Relaxed structures from a DFT study of these cases:
- HfCl4 adsorbed on a full inhibitor layer of 3-hexyne (bound by hexyne + H* → C6H11*; 2.7 per nm²) on amorphous TiO2 with 4.1 OH per nm²
- the reaction O-H* + HfCl4 → O-HfCl3* + HCl at a full inhibitor layer of 3-hexyne (bound by hexyne + H* → C6H11*; 2.7 per nm²) on amorphous TiO2 with 4.1 OH per nm²
- the reaction HfCl4 → HfCl4* (between the inhibitors) at a full inhibitor layer of 3-hexyne (bound by hexyne + H* → C6H11*; 2.7 per nm²) on amorphous TiO2 with 4.1 OH per nm²
- the reaction O-[C6H11]* + HfCl4 → O-HfCl3* + [C6H11]Cl at a full inhibitor layer of 3-hexyne (bound by hexyne + H* → C6H11*; 2.7 per nm²) on amorphous TiO2 with 4.1 OH per nm²
- HfCl4 adsorbed on a full inhibitor layer of 3-hexyne (bound by hexyne + H* → C6H11*; 2.7 per nm²), less one molecule per cell, on amorphous TiO2 with 4.1 OH per nm²
- the reaction O-H* + HfCl4 → O-HfCl3* + HCl at a full inhibitor layer of 3-hexyne (bound by hexyne + H* → C6H11*; 2.7 per nm²), less one molecule per cell, on amorphous TiO2 with 4.1 OH per nm²
- the reaction O-[C6H11]* + HfCl4 → O-HfCl3* + [C6H11]Cl at a full inhibitor layer of 3-hexyne (bound by hexyne + H* → C6H11*; 2.7 per nm²), less one molecule per cell, on amorphous TiO2 with 4.1 OH per nm²

They can include metastable forms and reference structures, such as a clean host or a free molecule. Learned potentials proposed many of the starting structures, and made any amorphous part.

A slab (C18Cl4H36HfO75Ti36), relaxed in r2SCAN+rVV10 with the first 47 atoms held:
170
Lattice="13 0 0 -6.5 11.2583 0 0 0 30" pbc="T T F"
O 7.145 3.862 6
O -3.152 5.491 6.403
O 4.19 3.112 6.476
O 3.922 0.177 6.751
Ti 8.773 4.061 6.781
O -2.293 8.465 6.923
O 9.6 2.466 7.042
Ti 5.65 3.967 7.07
Ti -2.344 6.75 7.475
Ti 3.905 1.723 7.724
O 5.365 5.664 7.66
Ti -2.189 10.043 7.885
O -0.652 6.258 7.987
Ti 9.406 1.253 8.396
O 8.118 4.448 8.43
O 4.618 8.38 8.356
O 4.009 11.092 8.418
O 5.609 2.754 8.466
O 7.615 0.843 8.588
O 2.293 1.978 8.579
O -0.467 9.516 8.633
O -3.709 9.711 8.83
Ti 5.281 6.845 9.042
O 4.681 0.531 9.054
O -3.212 6.684 9.059
O 7.301 7.459 9.077
O 1.489 4.777 9.332
O 6.505 10.214 9.357
Ti 4.756 9.804 9.48
Ti 6.247 1.338 9.596
Ti 8.244 5.801 9.605
Ti 0.101 5.889 9.558
Ti -5.105 9.102 9.731
O 9.809 2.031 9.945
O 3.756 6.204 9.909
Ti 1.299 1.832 10.098
Ti 0.307 9.35 10.187
O 2.165 9.78 10.227
O -0.526 1.768 10.281
O 6.402 5.481 10.282
O 0.693 7.411 10.531
Ti 2.87 4.807 10.566
O -1.097 5.112 10.661
O 4.293 3.589 10.766
O 5.373 8.192 10.752
O -0.17 11.157 10.923
O 1.778 0.325 10.963
O 6.778 2.558 11.133
Ti 10.985 1.424 11.194
O 8.892 5.043 11.161
O -1.394 8.982 11.248
O 1.811 3.087 11.33
O 4.388 10.735 11.254
Ti 5.81 4.24 11.433
O -4.387 8.807 11.448
Ti -2.456 4.964 11.832
Ti 2.666 10.149 11.955
O 10.686 3.061 12.141
O 1.947 5.512 12.1
O 8.793 0.757 12.174
O 4.654 5.595 12.31
Ti 1.518 7.303 12.289
O 3.12 8.143 12.308
Ti -2.806 8.593 12.332
Ti 5.071 7.527 12.371
O 0.927 9.358 12.423
O -2.442 6.768 12.524
Ti -0.72 10.452 12.632
Ti 2.145 0.059 12.729
O -2.679 10.64 12.738
Ti 7.498 1.857 12.772
O 6.772 6.952 13.022
O 11.922 1.201 13.092
Ti 1.853 3.395 13.199
O 6.241 3.9 13.369
O 6.33 0.71 13.505
O 2.157 1.642 13.55
O 5.493 8.984 13.458
O -5.583 10.374 13.712
O -2.19 4.754 13.775
Ti -1.47 3.01 13.858
O 0.245 3.654 13.95
O 0.542 6.908 13.883
O -1.217 9.087 13.893
O 3.497 10.443 13.893
Ti 5.434 10.826 13.94
H 0.278 5.981 13.998
Ti 7.302 8.34 14.047
Ti 4.647 5.057 14.119
O -3.797 8.152 14.067
O 8.347 2.639 14.254
O 3.185 4.032 14.258
Ti -2.921 6.441 14.429
O 4.15 6.773 14.516
Ti 7.311 4.277 14.996
O 8.58 5.509 15.003
Ti -0.388 8.289 15.264
O 1.367 9 15.3
O 10.783 2.445 15.405
O -1.615 6.838 15.526
Ti 2.833 9.919 15.524
H -2.977 10.058 15.542
H 3.619 1.284 15.609
O 5.824 5.17 15.582
H 0.993 1.395 15.659
O 6.735 7.975 15.702
O 5.558 11.192 15.676
H 5.228 0.636 15.928
Ti 9.114 2.087 15.995
Ti 5.033 7.332 16.075
O 8.848 0.333 16.29
C 4.209 0.699 16.319
O 4.036 8.852 16.326
O 7.605 3.215 16.537
H 2.1 6.395 16.47
C -2.878 10.556 16.51
C 0.707 1.367 16.712
O -0.957 9.159 16.729
H -0.455 3.218 16.829
C 12.563 0.398 16.857
H 1.3 3.425 16.927
H -3.88 10.601 16.938
H 1.573 0.964 17.243
C 0.464 2.788 17.227
H 4.252 1.241 17.266
H 0.697 5.792 17.364
C 1.587 6.422 17.436
C -2.014 9.695 17.381
H 7.863 0.354 17.608
H 1.267 7.451 17.623
O 4.609 6.582 17.652
O 9.494 2.595 17.863
H 4.719 10.503 17.954
C 5.538 11.213 18.009
H 0.406 2.814 18.316
H 10.188 2.173 18.388
H 2.806 4.904 18.377
Cl 8.235 5.77 18.392
Hf 7.714 3.514 18.619
C 2.504 5.939 18.566
Cl 7.116 0.679 18.669
C 3.749 6.764 18.688
C -2.17 9.466 18.691
Cl 5.387 3.579 18.97
H -4.895 8.722 19.009
H -3.707 10.903 19.062
H -1.448 8.809 19.169
H 0.539 0.733 19.326
C 12.528 0.321 19.372
H 1.96 5.953 19.511
C -3.251 10.036 19.548
H 5.016 8.143 19.564
H 11.631 2.289 19.659
C 4.063 7.628 19.661
H 1.719 9.142 19.723
C -4.334 9.011 19.9
H 6.098 10.658 19.959
H 10.574 0.939 20.127
C 11.608 1.294 20.114
H -3.894 8.103 20.316
H 3.079 10.104 20.292
H -2.798 10.411 20.473
C 2.409 9.283 20.557
H -5.031 9.415 20.637
Cl 8.543 3.123 20.798
C 3.2 7.998 20.824
H 2.507 7.191 21.069
H 11.913 1.42 21.154
H 1.831 9.592 21.431
H 3.83 8.139 21.707

A slab (C18H36O75Ti36), relaxed in r2SCAN+rVV10 with the first 47 atoms held:
165
Lattice="13 0 0 -6.5 11.2583 0 0 0 30" pbc="T T F"
O 7.145 3.862 6
O -3.152 5.491 6.403
O 4.19 3.112 6.476
O 3.922 0.177 6.751
Ti 8.773 4.061 6.781
O -2.293 8.465 6.923
O 9.6 2.466 7.042
Ti 5.65 3.967 7.07
Ti -2.344 6.75 7.475
Ti 3.905 1.723 7.724
O 5.365 5.664 7.66
Ti -2.189 10.043 7.885
O -0.652 6.258 7.987
Ti 9.406 1.253 8.396
O 8.118 4.448 8.43
O 4.618 8.38 8.356
O 4.009 11.092 8.418
O 5.609 2.754 8.466
O 7.615 0.843 8.588
O 2.293 1.978 8.579
O -0.467 9.516 8.633
O -3.709 9.711 8.83
Ti 5.281 6.845 9.042
O 4.681 0.531 9.054
O -3.212 6.684 9.059
O 7.301 7.459 9.077
O 1.489 4.777 9.332
O 6.505 10.214 9.357
Ti 4.756 9.804 9.48
Ti 6.247 1.338 9.596
Ti 8.244 5.801 9.605
Ti 0.101 5.889 9.558
Ti -5.105 9.102 9.731
O 9.809 2.031 9.945
O 3.756 6.204 9.909
Ti 1.299 1.832 10.098
Ti 0.307 9.35 10.187
O 2.165 9.78 10.227
O -0.526 1.768 10.281
O 6.402 5.481 10.282
O 0.693 7.411 10.531
Ti 2.87 4.807 10.566
O -1.097 5.112 10.661
O 4.293 3.589 10.766
O 5.373 8.192 10.752
O -0.17 11.157 10.923
O 1.778 0.325 10.963
O 6.787 2.585 11.056
Ti 10.989 1.413 11.192
O 8.898 5.032 11.153
O 1.801 3.089 11.334
O -1.35 8.968 11.344
O 4.392 10.718 11.272
Ti 5.806 4.263 11.446
O -4.421 8.722 11.425
Ti -2.456 4.931 11.827
Ti 2.664 10.15 11.962
O 10.697 3.038 12.143
O 1.961 5.513 12.111
O 8.773 0.728 12.157
Ti 1.536 7.312 12.286
Ti -2.876 8.554 12.299
O 4.698 5.609 12.373
Ti 5.101 7.519 12.377
O 3.145 8.132 12.36
O 0.953 9.347 12.443
O -2.435 6.752 12.51
Ti 2.171 0.093 12.73
Ti 7.449 1.867 12.668
Ti -0.743 10.404 12.666
O -2.703 10.542 12.75
O 6.832 7.001 12.987
O 11.934 1.184 13.083
Ti 1.874 3.424 13.202
O 6.341 3.896 13.304
O 6.233 0.791 13.43
O 5.485 8.971 13.52
O 2.217 1.669 13.554
O -5.56 10.36 13.623
O -2.217 4.728 13.772
Ti -1.465 2.981 13.876
O 0.52 6.935 13.867
O 0.261 3.643 13.958
H 0.225 6.014 13.961
O -3.728 8.197 14.044
Ti 7.348 8.372 14.019
O 3.505 10.505 14.019
Ti 5.434 10.824 13.962
O 8.376 2.612 14.126
O 3.235 4.054 14.237
Ti 4.774 4.968 14.199
O -1.009 9.359 14.182
Ti -2.908 6.422 14.405
O 4.375 6.701 14.686
H 7.106 0.357 14.906
Ti 7.493 4.169 15.048
O 8.547 5.609 15.021
O 10.759 2.401 15.38
Ti -0.271 8.231 15.361
O 7.86 0.325 15.525
O -1.578 6.809 15.461
O 1.501 8.812 15.482
H 1.085 1.65 15.568
O 5.843 11.224 15.643
O 5.88 4.675 15.662
O 6.825 8.05 15.705
Ti 2.745 10.058 15.652
Ti 9.03 1.866 15.8
Ti 5.088 7.59 16.125
O 4.085 9.062 16.392
O 8.149 3.199 16.54
C 0.91 1.514 16.634
C -0.064 0.376 16.792
H -3.397 8.477 16.835
O 9.712 0.355 16.908
H -0.492 3.165 16.893
H 1.214 3.614 17.039
O -0.786 8.708 17.039
H 1.872 1.211 17.059
H 10.622 0.37 17.25
C 0.478 2.839 17.268
H -2.445 10.731 17.383
O 4.993 6.657 17.643
C -3.026 8.693 17.845
C -1.635 8.153 17.944
H 5.428 10.178 17.892
H -4.118 10.544 17.93
C 6.121 11.013 17.943
H 5.295 3.968 18.011
C -3.096 10.199 18.08
H -2.861 5.017 18.322
H 0.407 2.756 18.353
H 2.653 6.975 18.442
H 7.14 5.547 18.493
C 4.354 5.798 18.481
H -3.685 8.167 18.537
H -0.141 6.92 18.669
C 3.091 6.062 18.844
C -1.187 7.201 18.775
C 5.211 4.634 18.876
H -1.335 4.475 19.02
H -2.787 10.457 19.095
H 0.992 0.8 19.215
C -2.272 4.992 19.242
H 1.304 4.991 19.243
C 0.138 0.124 19.294
C 6.617 5.047 19.309
H 7.2 4.169 19.587
H 11.694 1.69 19.732
H 4.716 4.075 19.671
C 2.227 5.268 19.767
C -1.995 6.412 19.751
H -5.994 10.474 19.786
H 2.71 4.328 20.043
H 10.183 4.404 19.985
H -2.942 6.91 19.971
C 12.049 0.754 20.169
H 6.585 5.727 20.163
H 11.191 0.086 20.265
H -1.454 6.347 20.701
H 1.361 6.993 20.765
C 1.853 6.054 21.027
H 12.426 0.966 21.171
H 2.744 6.297 21.609
H 1.173 5.482 21.661

A slab (C18Cl4H36HfO75Ti36), relaxed in r2SCAN+rVV10 with the first 47 atoms held:
170
Lattice="13 0 0 -6.5 11.2583 0 0 0 30" pbc="T T F"
O 7.145 3.862 6
O -3.152 5.491 6.403
O 4.19 3.112 6.476
O 3.922 0.177 6.751
Ti 8.773 4.061 6.781
O -2.293 8.465 6.923
O 9.6 2.466 7.042
Ti 5.65 3.967 7.07
Ti -2.344 6.75 7.475
Ti 3.905 1.723 7.724
O 5.365 5.664 7.66
Ti -2.189 10.043 7.885
O -0.652 6.258 7.987
Ti 9.406 1.253 8.396
O 8.118 4.448 8.43
O 4.618 8.38 8.356
O 4.009 11.092 8.418
O 5.609 2.754 8.466
O 7.615 0.843 8.588
O 2.293 1.978 8.579
O -0.467 9.516 8.633
O -3.709 9.711 8.83
Ti 5.281 6.845 9.042
O 4.681 0.531 9.054
O -3.212 6.684 9.059
O 7.301 7.459 9.077
O 1.489 4.777 9.332
O 6.505 10.214 9.357
Ti 4.756 9.804 9.48
Ti 6.247 1.338 9.596
Ti 8.244 5.801 9.605
Ti 0.101 5.889 9.558
Ti -5.105 9.102 9.731
O 9.809 2.031 9.945
O 3.756 6.204 9.909
Ti 1.299 1.832 10.098
Ti 0.307 9.35 10.187
O 2.165 9.78 10.227
O -0.526 1.768 10.281
O 6.402 5.481 10.282
O 0.693 7.411 10.531
Ti 2.87 4.807 10.566
O -1.097 5.112 10.661
O 4.293 3.589 10.766
O 5.373 8.192 10.752
O -0.17 11.157 10.923
O 1.778 0.325 10.963
O 6.774 2.559 11.069
O 8.891 5.018 11.149
Ti 10.987 1.415 11.204
O -1.415 8.993 11.201
O 1.812 3.082 11.342
O 4.381 10.716 11.288
Ti 5.81 4.259 11.441
O -4.391 8.796 11.433
Ti -2.46 4.944 11.826
Ti 2.656 10.114 11.954
O 8.782 0.725 12.139
O 10.697 3.05 12.148
O 1.98 5.525 12.098
Ti 1.507 7.295 12.299
Ti -2.814 8.576 12.307
O 4.715 5.596 12.378
Ti 5.082 7.528 12.38
O 3.119 8.157 12.378
O 0.913 9.353 12.398
O -2.476 6.76 12.497
Ti -0.772 10.436 12.585
Ti 2.125 0.061 12.728
Ti 7.464 1.824 12.664
O -2.689 10.648 12.714
O 6.807 7.041 12.968
O 11.877 1.18 13.136
Ti 1.87 3.373 13.209
O 6.365 3.872 13.309
O 6.332 0.679 13.502
O 2.106 1.626 13.588
O 5.399 8.98 13.552
O -5.605 10.339 13.632
O -2.213 4.76 13.773
O 0.466 6.86 13.817
O -1.234 9.031 13.783
Ti -1.454 3.001 13.874
O 0.249 3.692 13.927
H 0.233 5.923 13.931
Ti 7.318 8.393 14.034
Ti 5.322 10.808 14.037
O -3.788 8.175 14.058
O 8.37 2.53 14.15
O 3.263 3.985 14.207
Ti 4.782 4.926 14.188
O 3.408 10.608 14.174
Ti -2.931 6.449 14.411
O 4.343 6.635 14.686
H 7.027 0.435 15.002
Ti 7.497 4.153 15.043
O 8.547 5.6 15
Ti -0.442 8.311 15.216
O 1.374 8.849 15.236
O 10.792 2.493 15.426
O -1.643 6.885 15.551
O 5.914 4.702 15.661
O 6.787 8.01 15.713
O 5.819 11.12 15.715
O 7.576 0.356 15.827
H 1.59 0.811 15.816
Ti 9.096 1.899 15.803
Ti 2.653 9.949 15.795
Ti 5.077 7.481 16.139
O 4.015 8.933 16.344
Cl 4.633 1.298 16.373
H 0.195 2.862 16.397
O 8.222 3.228 16.543
O -0.956 9.491 16.463
O 9.74 0.419 16.84
C 1.164 0.955 16.81
C 12.915 0.13 16.904
H 1.883 2.991 16.912
C 0.949 2.447 17.066
H 10.637 0.442 17.221
H -3.596 9.125 17.184
H -3.804 7.394 17.372
Hf -0.294 11.075 17.386
H 1.896 0.567 17.522
O 4.995 6.613 17.685
H -2.753 5.728 17.85
C -3.643 8.321 17.927
H 5.417 4.001 18.011
H 5.018 10.253 17.976
C 5.861 10.934 18.045
H 0.616 2.624 18.09
H -1.068 5.306 18.061
Cl 1.61 9.62 18.173
H 7.337 5.595 18.304
H 7.26 8.612 18.36
C -1.929 5.76 18.564
C -2.34 8.224 18.634
C 4.611 5.818 18.719
C 5.492 4.625 18.907
C -1.586 7.172 18.926
C -4.796 8.55 18.9
C 6.957 4.994 19.134
H 2.994 7.054 19.112
H 7.564 4.092 19.203
Cl 6.576 1.217 19.3
Cl -1.795 9.812 19.286
C 12.781 0.076 19.422
H 0.787 0.505 19.418
H 11.782 2.003 19.445
C 3.528 6.162 19.43
H 2.336 3.625 19.501
H 10.435 3.921 19.521
H -0.677 7.324 19.499
H -4.656 9.479 19.452
H 1.106 4.883 19.567
H 8.141 7.732 19.619
H 5.12 4.024 19.738
C -2.291 4.938 19.804
H 10.779 0.677 20.037
C 11.794 1.081 20.028
C 1.893 4.389 20.143
H 7.074 5.569 20.055
H 6.315 10.447 20.06
H 9.857 5.381 20.323
H -1.456 4.885 20.506
C 2.962 5.395 20.583
H 1.43 3.895 21.001
H 12.069 1.33 21.054
H 3.751 4.866 21.123
H 2.522 6.101 21.293

A slab (C12Cl3H25HfO75Ti36), relaxed in r2SCAN+rVV10 with the first 47 atoms held:
152
Lattice="13 0 0 -6.5 11.2583 0 0 0 30" pbc="T T F"
O 7.145 3.862 6
O -3.152 5.491 6.403
O 4.19 3.112 6.476
O 3.922 0.177 6.751
Ti 8.773 4.061 6.781
O -2.293 8.465 6.923
O 9.6 2.466 7.042
Ti 5.65 3.967 7.07
Ti -2.344 6.75 7.475
Ti 3.905 1.723 7.724
O 5.365 5.664 7.66
Ti -2.189 10.043 7.885
O -0.652 6.258 7.987
Ti 9.406 1.253 8.396
O 8.118 4.448 8.43
O 4.618 8.38 8.356
O 4.009 11.092 8.418
O 5.609 2.754 8.466
O 7.615 0.843 8.588
O 2.293 1.978 8.579
O -0.467 9.516 8.633
O -3.709 9.711 8.83
Ti 5.281 6.845 9.042
O 4.681 0.531 9.054
O -3.212 6.684 9.059
O 7.301 7.459 9.077
O 1.489 4.777 9.332
O 6.505 10.214 9.357
Ti 4.756 9.804 9.48
Ti 6.247 1.338 9.596
Ti 8.244 5.801 9.605
Ti 0.101 5.889 9.558
Ti -5.105 9.102 9.731
O 9.809 2.031 9.945
O 3.756 6.204 9.909
Ti 1.299 1.832 10.098
Ti 0.307 9.35 10.187
O 2.165 9.78 10.227
O -0.526 1.768 10.281
O 6.402 5.481 10.282
O 0.693 7.411 10.531
Ti 2.87 4.807 10.566
O -1.097 5.112 10.661
O 4.293 3.589 10.766
O 5.373 8.192 10.752
O -0.17 11.157 10.923
O 1.778 0.325 10.963
O 6.777 2.56 11.068
O 8.894 5.023 11.15
Ti 10.986 1.417 11.207
O -1.407 8.99 11.213
O 1.814 3.084 11.337
O 4.382 10.715 11.284
Ti 5.81 4.258 11.443
O -4.386 8.803 11.434
Ti -2.457 4.945 11.828
Ti 2.662 10.117 11.955
O 8.791 0.726 12.14
O 10.699 3.053 12.148
O 1.974 5.527 12.1
Ti 1.505 7.295 12.301
Ti -2.815 8.577 12.314
O 4.711 5.593 12.377
Ti 5.076 7.525 12.376
O 3.115 8.153 12.37
O 0.915 9.358 12.411
O -2.472 6.762 12.503
Ti -0.761 10.439 12.584
Ti 2.126 0.046 12.723
Ti 7.474 1.833 12.665
O -2.682 10.64 12.726
O 6.802 7.031 12.962
O 11.872 1.176 13.133
Ti 1.879 3.367 13.208
O 6.362 3.863 13.314
O 6.348 0.68 13.494
O 5.397 8.977 13.536
O 2.114 1.616 13.57
O -5.612 10.327 13.625
O -2.19 4.768 13.772
O 0.483 6.898 13.847
O -1.23 9.034 13.802
Ti -1.441 3.004 13.872
O 0.262 3.688 13.925
H 0.263 5.962 13.982
Ti 7.306 8.375 14.039
Ti 5.342 10.8 14.032
O 8.389 2.535 14.146
O -3.794 8.167 14.058
O 3.267 3.981 14.206
Ti 4.775 4.941 14.191
O 3.41 10.57 14.176
Ti -2.931 6.444 14.415
O 4.31 6.644 14.681
H 7.099 0.472 15.007
Ti 7.486 4.149 15.042
O 8.547 5.581 14.959
Ti -0.478 8.317 15.24
O 10.809 2.502 15.421
O 1.302 8.893 15.368
O -1.639 6.882 15.565
H 1.787 0.533 15.666
O 5.926 4.766 15.654
O 6.74 7.98 15.699
O 5.856 11.116 15.707
O 7.647 0.374 15.826
Ti 9.113 1.906 15.799
Ti 2.66 9.982 15.809
Ti 5.041 7.455 16.164
Cl 4.939 1.619 16.297
H 0.375 2.563 16.271
O 3.964 8.909 16.383
O 8.22 3.221 16.544
O -1.111 9.511 16.504
C 1.4 0.688 16.672
H 2.081 2.747 16.704
O 9.842 0.421 16.813
C -6.359 11.153 16.829
C 1.171 2.181 16.911
H 10.785 0.435 17.035
Hf -0.404 11.046 17.327
H 2.156 0.312 17.363
H 7.568 6.391 17.636
O 4.946 6.555 17.691
H 0.879 2.361 17.946
H 5.268 10.019 17.922
C 6.209 10.561 17.954
H 6.477 4.183 18.069
Cl 1.556 9.948 18.301
C 7.547 5.96 18.638
C 5.032 5.61 18.665
C 6.388 4.984 18.81
H 8.495 5.444 18.793
H 3.027 5.874 19.113
H 3.131 2.673 19.182
H -5.125 11.092 19.195
C -6.099 10.606 19.275
Cl 5.034 0.035 19.41
C 3.93 5.328 19.375
H 7.484 6.781 19.355
H 7.089 9.579 19.609
H 6.447 4.509 19.79
H 1.818 3.632 19.875
H -0.615 1.104 20.052
C 2.803 3.204 20.077
C 12.552 0.062 20.331
H 5.076 10.843 20.439
C 3.803 4.302 20.451
H 4.768 3.846 20.674
H 2.7 2.478 20.886
H 0.047 0.045 21.303
H 3.463 4.788 21.374

A molecule (C6ClH11), relaxed in r2SCAN+rVV10:
18
C6ClH11
H 2.008 -0.961 -0.539
C 0.772 -1.485 1.945
C 0.194 -1.583 0.531
C 0.951 -0.732 -0.436
C 0.465 0.281 -1.149
C -0.928 0.817 -1.19
C -1.059 2.199 -0.547
H 0.693 -0.465 2.326
H 1.828 -1.761 1.954
H 0.244 -2.149 2.631
H -0.864 -1.318 0.547
H 0.248 -2.627 0.2
H -1.251 0.868 -2.234
H -1.591 0.11 -0.688
H -0.774 2.163 0.505
H -2.088 2.554 -0.613
H -0.416 2.922 -1.048
Cl 1.567 1.166 -2.195

A slab (C18Cl4H36HfO75Ti36), relaxed in r2SCAN+rVV10 with the first 47 atoms held:
170
Lattice="13 0 0 -6.5 11.2583 0 0 0 30" pbc="T T F"
O 7.145 3.862 6
O -3.152 5.491 6.403
O 4.19 3.112 6.476
O 3.922 0.177 6.751
Ti 8.773 4.061 6.781
O -2.293 8.465 6.923
O 9.6 2.466 7.042
Ti 5.65 3.967 7.07
Ti -2.344 6.75 7.475
Ti 3.905 1.723 7.724
O 5.365 5.664 7.66
Ti -2.189 10.043 7.885
O -0.652 6.258 7.987
Ti 9.406 1.253 8.396
O 8.118 4.448 8.43
O 4.618 8.38 8.356
O 4.009 11.092 8.418
O 5.609 2.754 8.466
O 7.615 0.843 8.588
O 2.293 1.978 8.579
O -0.467 9.516 8.633
O -3.709 9.711 8.83
Ti 5.281 6.845 9.042
O 4.681 0.531 9.054
O -3.212 6.684 9.059
O 7.301 7.459 9.077
O 1.489 4.777 9.332
O 6.505 10.214 9.357
Ti 4.756 9.804 9.48
Ti 6.247 1.338 9.596
Ti 8.244 5.801 9.605
Ti 0.101 5.889 9.558
Ti -5.105 9.102 9.731
O 9.809 2.031 9.945
O 3.756 6.204 9.909
Ti 1.299 1.832 10.098
Ti 0.307 9.35 10.187
O 2.165 9.78 10.227
O -0.526 1.768 10.281
O 6.402 5.481 10.282
O 0.693 7.411 10.531
Ti 2.87 4.807 10.566
O -1.097 5.112 10.661
O 4.293 3.589 10.766
O 5.373 8.192 10.752
O -0.17 11.157 10.923
O 1.778 0.325 10.963
O 6.779 2.572 11.076
Ti 10.991 1.434 11.204
O 8.9 5.033 11.152
O 1.805 3.085 11.336
O -1.385 8.987 11.266
O 4.386 10.732 11.274
O -4.384 8.798 11.431
Ti 5.799 4.265 11.45
Ti -2.455 4.955 11.837
Ti 2.673 10.147 11.953
O 1.964 5.522 12.102
O 8.764 0.731 12.157
O 10.697 3.066 12.151
Ti 1.524 7.297 12.269
O 3.123 8.143 12.347
Ti -2.835 8.581 12.335
O 4.677 5.601 12.363
Ti 5.077 7.519 12.373
O 0.935 9.345 12.424
O -2.48 6.767 12.521
Ti -0.731 10.392 12.629
Ti 2.154 0.047 12.722
Ti 7.45 1.856 12.686
O -2.677 10.589 12.783
O 6.791 7.005 12.987
O 11.924 1.206 13.095
Ti 1.859 3.368 13.209
O 6.293 3.877 13.317
O 6.26 0.727 13.465
O 5.436 8.984 13.5
O 2.166 1.617 13.565
O -5.591 10.346 13.636
O -2.226 4.773 13.799
O 0.465 6.855 13.819
Ti -1.465 3.02 13.886
O -1.138 9.034 13.933
O 0.259 3.67 13.958
O -3.811 8.193 14.047
O 3.486 10.54 14.026
Ti 5.43 10.834 13.96
O 8.374 2.649 14.115
H 0.448 5.92 14.084
Ti 7.278 8.364 14.055
O 3.21 4.007 14.231
Ti 4.719 4.969 14.195
Ti -3.022 6.44 14.407
O 4.278 6.687 14.661
H 7.116 0.449 14.928
O 8.445 5.644 14.938
Ti 7.416 4.175 15.034
Ti -0.235 8.17 15.243
O 1.296 9.085 15.313
O 10.772 2.438 15.384
O 7.872 0.449 15.547
H -1.785 10.768 15.511
Ti 2.719 10.158 15.647
H 1.381 1.244 15.7
O 5.819 4.701 15.66
O -1.842 6.906 15.66
O 6.681 8.029 15.71
O 5.807 11.165 15.66
Ti 9.042 1.949 15.819
H 3.942 1.732 15.941
Ti 4.958 7.548 16.147
H 5.631 1.714 16.446
O 3.894 9.004 16.378
O 8.092 3.252 16.523
C -1.887 11.05 16.566
C 1.056 1.178 16.739
C 4.641 1.31 16.667
H -0.244 2.934 16.738
C -0.024 0.139 16.825
H -2.878 10.665 16.844
O 9.742 0.407 16.898
Cl 0.692 6.422 16.864
O -0.964 8.893 16.905
H 1.448 3.279 17.099
H 10.655 0.403 17.234
H 1.916 0.824 17.313
C 0.64 2.559 17.252
C -0.886 10.232 17.327
H 4.349 1.673 17.653
O 4.861 6.648 17.662
Hf -1.685 7.041 17.801
H 5.335 9.979 17.847
C 6.126 10.718 17.93
Cl -2.309 4.767 18
H 7.363 5.566 18.011
Cl -3.806 8.044 18.057
H 0.406 2.53 18.318
C 0.014 10.517 18.269
H 2.807 5.409 18.357
H 6.309 1.395 18.475
H 0.585 9.665 18.635
C 4.744 5.966 18.831
H 7.878 0.745 18.895
H 6.815 4.132 18.879
C 6.801 0.553 18.958
C 7.115 5.175 18.998
C 3.592 5.341 19.105
H 1.07 0.337 19.246
H 2.747 2.728 19.27
C -6.273 10.903 19.282
H 8.023 5.21 19.6
C 5.998 5.994 19.645
H 7.128 9.94 19.617
H 6.324 7.036 19.746
H 4.423 2.762 19.826
Cl -0.745 7.428 19.922
H 11.812 1.125 20.017
C 3.399 3.035 20.091
C 12.189 0.138 20.295
C 3.291 4.545 20.331
H 4.837 10.714 20.344
C 6.399 0.489 20.435
H 5.322 0.341 20.535
H 5.787 5.622 20.648
H 2.273 4.783 20.657
H 0.393 10.914 20.938
H 6.671 1.411 20.952
H 3.114 2.471 20.981
H 3.953 4.826 21.153
H 12.621 0.207 21.293
